Relaxed structures from a DFT study of these cases:
- an inhibitor layer of butylphosphonic acid (bound by BuPO3H2 + OH* → PC4H10O3* + H2O) on amorphous TiO2 with 4.1 OH per nm²
- a full inhibitor layer of butylphosphonic acid (bound by BuPO3H2 + OH* → PC4H10O3* + H2O) on amorphous TiO2 with 4.1 OH per nm²

They can include metastable forms and reference structures, such as a clean host or a free molecule. Learned potentials proposed many of the starting structures, and made any amorphous part.

A slab (C16H42O83P4Ti36), relaxed in r2SCAN+rVV10 with the first 47 atoms held:
181
Lattice="13 0 0 -6.5 11.2583 0 0 0 32.5" pbc="T T F"
O 7.145 3.862 6
O -3.152 5.491 6.403
O 4.19 3.112 6.476
O 3.922 0.177 6.751
Ti 8.773 4.061 6.781
O -2.293 8.465 6.923
O 9.6 2.466 7.042
Ti 5.65 3.967 7.07
Ti -2.344 6.75 7.476
Ti 3.905 1.723 7.724
O 5.365 5.664 7.66
Ti -2.189 10.043 7.885
O -0.652 6.258 7.987
Ti 9.406 1.253 8.396
O 8.118 4.448 8.43
O 4.618 8.38 8.356
O 4.009 11.092 8.418
O 5.609 2.754 8.466
O 7.615 0.843 8.588
O 2.293 1.978 8.579
O -0.467 9.516 8.633
O -3.709 9.711 8.83
Ti 5.281 6.845 9.042
O 4.681 0.531 9.054
O -3.212 6.684 9.059
O 7.301 7.459 9.077
O 1.489 4.777 9.332
O 6.505 10.214 9.358
Ti 4.756 9.804 9.48
Ti 6.247 1.338 9.596
Ti 8.244 5.801 9.605
Ti 0.101 5.889 9.558
Ti -5.105 9.102 9.731
O 9.809 2.031 9.945
O 3.756 6.204 9.909
Ti 1.299 1.832 10.098
Ti 0.307 9.35 10.187
O 2.165 9.78 10.227
O -0.526 1.768 10.281
O 6.402 5.481 10.282
O 0.693 7.411 10.531
Ti 2.87 4.807 10.566
O -1.097 5.112 10.661
O 4.293 3.589 10.766
O 5.373 8.192 10.752
O -0.17 11.157 10.923
O 1.778 0.325 10.963
O 6.779 2.571 11.092
O 8.879 5.013 11.145
Ti 10.989 1.417 11.196
O 1.818 3.087 11.334
O -1.358 8.972 11.34
O 4.385 10.727 11.258
Ti 5.805 4.261 11.441
O -4.47 8.802 11.447
Ti -2.464 4.947 11.808
Ti 2.686 10.11 11.942
O 10.673 3.058 12.14
O 1.986 5.529 12.103
O 8.798 0.7 12.165
O 4.702 5.61 12.322
Ti 1.53 7.309 12.273
O 3.143 8.161 12.348
Ti -2.903 8.59 12.267
O -2.525 6.781 12.444
Ti 5.107 7.536 12.392
O 0.951 9.322 12.414
Ti 7.458 1.783 12.661
Ti -0.717 10.337 12.725
Ti 2.182 0.096 12.753
O -2.679 10.521 12.821
O 6.847 7.058 12.948
O 11.918 1.198 13.095
Ti 1.913 3.408 13.204
O 6.273 3.922 13.366
O 5.521 9.081 13.419
O 6.278 0.704 13.491
O 2.261 1.669 13.581
O -2.135 4.817 13.737
O 0.387 6.838 13.744
O -5.527 10.428 13.714
Ti -1.433 3.029 13.825
O 0.285 3.697 13.864
H 0.27 5.882 13.896
O -3.764 8.228 14.006
Ti 7.331 8.445 13.982
Ti 5.343 10.862 14.027
O 8.312 2.588 14.122
O 3.539 10.607 14.139
Ti 4.767 5.021 14.153
O -0.884 9.231 14.223
O 3.235 4.109 14.251
Ti -2.981 6.463 14.331
O 4.459 6.814 14.471
O 8.532 5.552 14.924
H 7.179 0.298 15.021
Ti 7.42 4.176 15.051
O 1.609 8.684 15.201
O 10.716 2.555 15.309
Ti -0.19 8.003 15.362
O -1.793 7.008 15.489
O 7.936 0.294 15.638
O 5.875 4.925 15.682
O 6.797 7.999 15.65
O 12.296 0.053 15.776
Ti 9.054 1.888 15.767
Ti 2.686 9.906 15.81
Ti 5.121 7.443 16.089
O 4.228 8.963 16.197
O 8.107 3.182 16.521
O 0.556 6.231 16.479
H 2.601 1.214 16.698
H -2.306 4.94 16.691
H 2.267 6.227 16.728
O 10.091 0.516 16.849
O 0.387 3.749 16.789
O 3.254 6.202 16.867
P 11.644 0.501 17.136
H -0.143 2.893 17.124
O -0.314 8.821 17.1
H 3.021 3.641 17.196
P -0.027 5.118 17.346
H 8.753 6.279 17.379
O -0.829 1.807 17.634
H 4.813 1.971 17.629
C -1.794 5.098 17.64
C 2.896 0.981 17.725
O 2.011 9.706 17.669
H -3.194 11.226 17.732
O 5.235 6.905 17.946
H -2.003 7.231 17.927
H 5.31 4.306 18.141
H 6.45 10.065 18.113
C 3.904 2.001 18.244
C 3.34 3.418 18.218
H -1.938 4.177 18.219
P 0.676 9.223 18.211
H 1.987 0.985 18.333
P 3.927 6.167 18.333
H 4.741 9.708 18.288
C -2.353 6.308 18.392
C 9.121 6.317 18.41
C 5.48 10.503 18.376
H -0.626 11.14 18.364
H -4.105 8.462 18.585
C 4.366 4.46 18.673
H 2.443 3.473 18.838
O 0.62 5.227 18.788
H 8.751 5.409 18.898
H 0.633 6.147 19.111
H 7.468 7.547 19.08
C 8.559 7.554 19.095
C -0.141 10.522 19.125
H 1.903 7.636 19.228
O 0.925 8.011 19.17
H 4.213 1.744 19.264
H 8.014 0.618 19.376
H -1.972 6.303 19.42
O 3.09 6.827 19.374
H 4.573 4.384 19.744
H -0.939 10.052 19.71
C 5.509 11.05 19.802
H -0.25 0.592 19.879
C 7.269 0.122 20.006
H 11.04 0.246 20.043
H -4.114 7.616 20.137
H 6.651 0.916 20.439
H 6.754 9.455 20.514
H 2.228 9.954 20.71
H 5.043 9.175 20.751
C 5.82 9.946 20.807
C 1.47 10.624 21.13
H 9.346 0.965 21.642
H 0.747 9.981 21.644
C 8.614 0.316 22.13
C 5.942 10.473 22.229
H -6.246 11.199 22.308
H 5.024 10.973 22.543
H 7.862 0.959 22.593
H 6.143 9.668 22.938
H 2.626 11.031 22.925
